Crystal record: V3Ir5 (Amm2)

The starting structure is a guess, made by putting other elements into another crystal's structure, and relaxing or resizing it with learned potentials.

r2SCAN: meta-GGA DFT (our DFT code), gave the structure
HSE06: hybrid DFT (our DFT code), relaxed for itself
PBEsol+SOC: plane-wave DFT (VASP), at the r2SCAN geometry
PET-OMat-S: machine-learned potential, relaxed for itself

Computing times, on virtual CPUs of a shared AMD EPYC server
Method | k-points | One run
r2SCAN (our DFT code) | 9×8×8 | 1.9 min on 1 CPU
PBEsol+SOC (VASP) | 9×8×8 | not given
revTPSS (VASP) | 9×8×8 | not given
MS1 (VASP) | 9×8×8 | not given
HSE06 (our DFT code) | 7×7×7 | 96 s on 6 CPUs
PET-OMat-S | n/a | under 1 s on 1 CPU
One run is the wall time to compute the 8-atom cell from scratch, at fixed geometry with those k-points, plus any analysis of its bands, orbitals and charges, which differs between methods.

HSE06 tends to make a metal's bands too wide and its moments too large, so a GGA is often nearer to measurement. The density of states is a broadened average over interpolated bands, and can be 20% or more from the value at the Fermi level itself.

The crystal is orthorhombic (Amm2). Its primitive cell in extended XYZ format, in Å:
8
Lattice="4.331 0 0 0 2.7164 4.6641 0 -2.7164 4.6641" pbc="T T T"
V 0 0 0.001
V 0 0 4.716
V 2.166 0 3.08
Ir 2.166 0 7.788
Ir 0 -1.357 2.419
Ir 0 1.357 2.419
Ir 2.166 -1.359 5.414
Ir 2.166 1.359 5.414

At 0 K, PBEsol in our DFT code finds no imaginary vibration at the zone centre.

Property | r2SCAN | HSE06 | PBEsol+SOC | PET-OMat-S
Formation energy (eV/atom) | −0.537 | −0.578 | n/a | −0.494
Volume per atom (Å³) | 13.72 | 13.51 | n/a | 14.01
Bulk modulus (GPa) | 319 | n/a | n/a | 281
Density of states within 0.4 eV of E_F (states/eV per atom) | 0.79 | 0.55 | 0.86 | n/a
Shear modulus (GPa) | 166 | n/a | n/a | 144
Debye temperature from elasticity (K) | 435 | n/a | n/a | 406

It has no band gap in r2SCAN, and the states at the Fermi level are mainly V d and Ir d. It has none in HSE06 either.